Relaxed structures from a DFT study of one K atom on free-standing pristine graphene

They can include metastable forms and reference structures, such as a clean host or a free molecule. Learned potentials proposed many of the starting structures, and made any amorphous part.

A slab (C72K), relaxed in r2SCAN+rVV10:
73
Lattice="14.7285 0 0 -7.3642 12.7552 0 0 0 14" pbc="T T F"
C 13.515 0.721 5.741
C 6.151 7.797 5.74
C 3.692 9.216 5.739
C 6.151 9.214 5.707
C 8.61 9.216 5.742
C 4.919 9.925 5.706
C 7.382 9.925 5.708
C 4.92 11.347 5.706
C 7.382 11.347 5.709
C -6.118 12.056 5.743
C 3.691 12.056 5.739
C 6.151 12.058 5.707
C 1.244 0.718 5.758
C 3.698 0.716 5.776
C 6.151 0.715 5.781
C 8.605 0.716 5.771
C 11.059 0.718 5.753
C 0.016 1.427 5.756
C 2.47 1.426 5.773
C 4.924 1.425 5.781
C 7.377 1.425 5.778
C 9.831 1.426 5.768
C 12.286 1.427 5.754
C 0.015 2.844 5.771
C 2.469 2.842 5.778
C 4.924 2.841 5.78
C 7.378 2.841 5.778
C 9.833 2.842 5.774
C 12.288 2.843 5.769
C 3.696 3.55 5.78
C 6.151 3.55 5.778
C 8.605 3.55 5.777
C -1.213 3.551 5.774
C 1.242 3.551 5.777
C 11.059 3.551 5.775
C -1.213 4.968 5.779
C 1.241 4.967 5.779
C 3.696 4.966 5.775
C 6.151 4.966 5.772
C 8.607 4.966 5.774
C 11.061 4.967 5.778
C -2.441 5.676 5.78
C 0.014 5.676 5.779
C 2.468 5.675 5.775
C 4.923 5.674 5.768
C 7.378 5.674 5.768
C 9.833 5.675 5.775
C -2.44 7.093 5.78
C 0.014 7.093 5.778
C 2.467 7.092 5.768
C 4.922 7.09 5.753
C 7.38 7.09 5.754
C 9.835 7.092 5.77
C -3.667 7.801 5.774
C -1.214 7.802 5.78
C 1.24 7.801 5.771
C 3.694 7.799 5.753
C 8.607 7.799 5.755
C -3.666 9.218 5.772
C -1.213 9.218 5.779
C 1.24 9.218 5.768
C -4.892 9.927 5.757
C -2.44 9.928 5.778
C 0.013 9.928 5.775
C 2.465 9.927 5.753
C -4.892 11.345 5.758
C -2.439 11.345 5.778
C 0.013 11.345 5.776
C 2.466 11.345 5.753
C -3.666 12.054 5.773
C -1.214 12.054 5.78
C 1.239 12.054 5.768
K 6.15 10.637 8.294

A slab (C72K), relaxed in r2SCAN+rVV10:
73
Lattice="14.7285 0 0 -7.3642 12.7552 0 0 0 14" pbc="T T F"
C 1.239 0.726 5.705
C 13.504 0.726 5.706
C 0.007 1.437 5.705
C 2.466 1.435 5.741
C 12.276 1.435 5.745
C 0.007 2.854 5.742
C 7.371 9.93 5.745
C -4.898 11.35 5.743
C 4.912 11.35 5.745
C 7.371 11.348 5.706
C -6.126 12.059 5.705
C 6.14 12.059 5.707
C 3.693 0.724 5.759
C 6.145 0.723 5.788
C 8.598 0.723 5.79
C 11.05 0.724 5.763
C 4.919 1.433 5.779
C 7.371 1.432 5.793
C 9.824 1.433 5.782
C 4.918 2.85 5.784
C 7.372 2.849 5.795
C 9.825 2.85 5.787
C 2.464 2.852 5.758
C 12.279 2.852 5.761
C -1.222 3.561 5.76
C 1.236 3.561 5.758
C 3.691 3.559 5.778
C 6.144 3.558 5.793
C 8.598 3.558 5.795
C 11.052 3.559 5.781
C -1.22 4.977 5.78
C 1.235 4.977 5.778
C 3.69 4.976 5.787
C 6.144 4.975 5.794
C 8.599 4.975 5.795
C 11.053 4.976 5.789
C -2.448 5.685 5.789
C 0.007 5.685 5.784
C 2.462 5.685 5.787
C 4.917 5.684 5.792
C 7.371 5.683 5.794
C 9.826 5.684 5.793
C -2.447 7.101 5.793
C 0.007 7.101 5.793
C 2.462 7.101 5.792
C 4.916 7.1 5.789
C 7.371 7.1 5.786
C 9.827 7.1 5.789
C -3.675 7.809 5.789
C -1.22 7.81 5.794
C 1.234 7.81 5.794
C 3.689 7.809 5.789
C 6.143 7.807 5.781
C 8.599 7.807 5.781
C -3.673 9.225 5.78
C -1.22 9.226 5.794
C 1.234 9.226 5.794
C 3.688 9.225 5.781
C 6.143 9.223 5.762
C 8.6 9.223 5.762
C -4.9 9.933 5.761
C -2.447 9.935 5.785
C 0.007 9.935 5.795
C 2.461 9.935 5.786
C 4.915 9.932 5.762
C -2.445 11.352 5.78
C 0.007 11.352 5.793
C 2.46 11.352 5.782
C -3.672 12.061 5.76
C -1.219 12.062 5.788
C 1.233 12.062 5.79
C 3.686 12.061 5.763
K 0.006 0.011 8.295
